Relaxed surfaces of GeIn4STe3 (Pa-3)

Miller indices refer to the conventional cell with roughly a = 12.8 Å. A slab's termination, or an adsorbate's site, needn't be the most stable one. Unless it was free, the lattice is the bulk crystal's, which may come from another functional.

A (301) slab (24 Ge, 96 In, 24 S and 72 Te atoms), relaxed in r2SCAN+rVV10 with the first 79 atoms held:
216
Lattice="12.8484 0 0 0 40.6301 0 0 0 26.45" pbc="T T F"
S 11.825 0.737 11.064
Ge 5.134 20.714 11.233
S 5.401 27.794 11.154
In 9.343 22.691 11.288
Te 7.24 31.945 11.272
Te 12.033 12.123 11.437
In 0.602 16.01 11.381
Te 4.2 16.092 11.444
Te 10.624 34.695 11.421
Te 5.608 38.665 11.429
In 7.026 34.778 11.484
Te 0.816 18.842 11.593
In 2.918 28.097 11.577
Ge 11.558 30.073 11.632
S 11.825 22.994 11.711
S 5.401 9.421 11.801
Te 9.896 3.883 11.894
In 7.142 4.61 11.911
In 7.026 15.824 11.938
Te 10.624 15.928 11.937
In 2.807 38.342 11.936
Ge 5.134 2.848 12.049
In 2.918 8.924 11.958
In 12.131 25.482 12.097
In 3.617 18.796 12.192
Te 3.472 30.809 12.378
Te 9.377 26.073 12.519
In 9.231 38.086 12.705
Ge 7.714 13.404 12.848
In 0.717 31.4 12.8
In 9.93 7.328 12.939
Te 2.224 0.324 12.96
In 5.822 0.428 12.959
In 5.707 11.642 12.986
Te 2.952 12.369 13.003
In 10.041 18.54 12.961
S 7.448 6.831 13.096
S 1.023 33.888 13.185
Ge 1.29 26.809 13.265
In 9.93 28.785 13.32
Te 12.033 38.04 13.304
In 5.822 22.104 13.412
Te 8.648 0.16 13.453
In 12.246 0.242 13.516
Te 0.816 4.129 13.46
Te 7.24 18.217 13.468
Te 2.224 22.187 13.476
Te 5.608 24.937 13.625
In 3.506 34.191 13.609
S 7.448 29.088 13.743
Ge 7.714 36.168 13.664
S 1.023 15.515 13.833
Te 9.377 9.978 13.926
In 12.131 10.704 13.943
In 3.617 3.807 13.968
In 3.506 15.019 13.99
In 12.246 21.919 13.97
Te 8.648 22.023 13.968
Ge 1.29 8.942 14.081
In 7.142 31.577 14.128
In 2.807 24.891 14.224
Te 2.952 36.903 14.409
Te 9.896 32.168 14.551
In 10.041 3.551 14.736
In 5.707 37.495 14.832
Ge 11.558 19.499 14.879
Te 4.2 6.418 14.991
In 0.602 6.522 14.99
In 9.343 13.422 14.97
In 0.717 17.737 15.017
Te 3.472 18.463 15.034
In 9.231 24.634 14.992
S 11.825 12.926 15.127
S 5.401 39.983 15.217
Te 7.24 3.504 15.335
Ge 5.134 32.903 15.296
In 0.602 28.199 15.444
In 9.343 34.88 15.351
Te 10.624 6.254 15.484
Te 9.188 24.333 5.919
In 9.097 10.824 7.002
Te 6.88 20.107 6.984
S 5.268 37.912 7.335
Te 4.233 3.641 7.415
Te 1.036 6.049 7.442
Te 5.613 26.47 7.371
Te 0.895 0.361 7.462
Ge 6.069 7.765 7.493
S 11.866 10.83 7.503
In 7.713 22.633 7.458
Te 10.452 3.537 7.573
Ge 5.028 31.136 7.613
Te 3.151 18.774 7.804
Te 9.923 32.832 7.77
In 0.349 3.261 7.905
Ge 10.68 18.977 8.007
In 3.804 6.487 8.184
Te 9.416 13.957 8.347
In 7.052 32.765 8.277
Ge 8.204 0.912 8.389
In 9.352 25.717 8.357
In 3.075 26.537 8.369
In 6.802 3.162 8.473
In 12.063 13.089 8.483
Te 9.087 28.551 8.479
In 2.838 16.256 8.598
In 0.439 19.373 8.716
S 1.085 21.8 8.658
In 3.436 37.342 8.714
In 6.04 39.866 8.714
Te 1.854 28.944 8.9
In 6.101 28.993 8.889
S 7.157 35.285 9.005
In 9.627 35.444 8.951
Te 0.911 32.597 9.127
Te 3.034 0.058 9.207
Te 7.345 5.933 9.199
Te 5.635 12.588 9.166
In 9.887 16.694 9.249
Te 12.143 25.692 9.16
In 10.249 5.717 9.264
In 5.921 9.757 9.339
Te 2.187 9.85 9.381
Ge 1.336 14.32 9.44
Te 9.661 38.276 9.513
S 7.325 16.891 9.628
In 11.829 28.401 9.648
In 6.93 19.417 9.693
Ge 7.808 24.029 9.689
In 3.639 32.044 9.732
In 12.356 39.312 9.726
In 12.154 9.756 9.765
In 3.126 21.707 9.846
Te 8.802 9.782 9.915
In 3.475 2.826 10.013
Ge 1.227 37.273 10.139
In 3.069 12.465 10.173
S 1.032 3.267 10.285
In 0.907 5.818 10.444
Te 9.728 19.969 10.399
Te 2.976 24.637 10.406
In 5.724 25.423 10.355
In 10.097 32.014 10.59
In 9.309 1.207 10.83
Ge 11.607 7.356 10.823
In 0.63 34.742 10.824
In 9.131 12.405 10.856
Te 4.181 34.763 10.884
Te 3.594 6.223 11.089
Te 4.329 28.33 15.257
In 6.917 6.389 15.499
Te 5.592 10.228 15.52
Te 12.024 24.263 15.561
Te 1.027 31.04 15.646
Ge 11.634 1.671 15.657
In 2.825 40.268 15.692
Te 9.929 16.037 15.935
In 7.215 16.751 15.902
S 5.458 21.626 15.905
S 11.797 35.293 15.949
Te 10.627 28.245 15.991
In 2.751 9.954 16.093
Ge 5.208 14.942 16.091
In 2.917 21.155 16.103
In 7.163 28.179 16.117
In 12.186 37.838 16.214
In 0.831 3.242 16.278
In 9.449 20.002 16.438
In 3.844 30.915 16.376
Te 3.479 2.326 16.49
In 5.718 24.054 16.48
In 9.267 9.613 16.797
Te 9.384 38.34 16.76
Ge 7.746 25.658 16.907
In 9.823 0.417 17.06
Te 2.346 12.648 17.054
In 12.639 11.79 17.179
In 5.893 12.55 17.217
In 10.026 30.891 17.168
In 6 34.483 17.169
S 0.979 5.485 17.281
Te 3.099 24.752 17.27
Te 8.753 12.359 17.493
S 7.627 18.689 17.486
In 2.513 37.03 17.533
Ge 7.517 7.791 17.633
In 12.605 33.571 17.623
Ge 1.145 39.291 17.612
In 3.584 16.257 17.695
Te 0.732 16.589 17.668
In 3.245 27.565 17.723
Te 7.28 30.413 17.723
Te 5.462 37.158 17.744
Te 11.865 9.297 17.812
S 0.766 27.653 17.897
In 8.098 3.652 18.017
In 3.698 5.581 17.961
Te 2.473 34.292 17.981
Te 8.601 34.333 18.09
In 12.396 22.821 18.164
Te 2.821 8.487 18.516
In 5.471 9.289 18.527
Te 9.682 21.853 18.526
In 9.659 24.782 18.453
Ge 1.964 21.715 18.551
In 0.62 30.148 18.627
In 1.774 19.07 18.744
S 8.514 1.431 18.836
In 9.342 16.919 18.869
Te 3.536 30.063 19.107
Te 8.564 5.999 19.265
Ge 11.427 31.808 19.26
S 5.529 11.549 19.425
S 11.759 24.866 19.537
In 8.31 37.195 19.453
Te 4.196 18.032 19.663
